Relaxed structures from a DFT study of gaseous VOBr3; name: tribromooxovanadium

They can include metastable forms and fragments. An ion may have rearranged or come apart. Learned potentials proposed many of the starting structures.

The neutral form of VOBr3 (3 Br, 1 O and 1 V atoms, singlet), relaxed in ωB97X-D3(BJ):
5
pbc="F F F"
V 0.013 0.083 0.082
O 0.191 1.171 1.143
Br -0.633 -1.824 1.127
Br -1.575 0.778 -1.383
Br 2.004 -0.208 -0.969

The cation of VOBr3 (3 Br, 1 O and 1 V atoms, charge +1, doublet), relaxed in ωB97X-D3(BJ):
5
pbc="F F F"
V 0.223 0.176 0.103
O 0.315 1.242 1.178
Br -0.992 -1.685 0.804
Br -1.714 0.39 -1.175
Br 2.168 -0.124 -0.91

The anion of VOBr3 (3 Br, 1 O and 1 V atoms, charge -1, doublet), relaxed in ωB97X-D3(BJ):
5
pbc="F F F"
V 0.039 0.192 0.113
O 0.189 1.015 1.423
Br -0.574 -2.036 0.786
Br -1.776 0.929 -1.277
Br 2.123 -0.1 -1.046
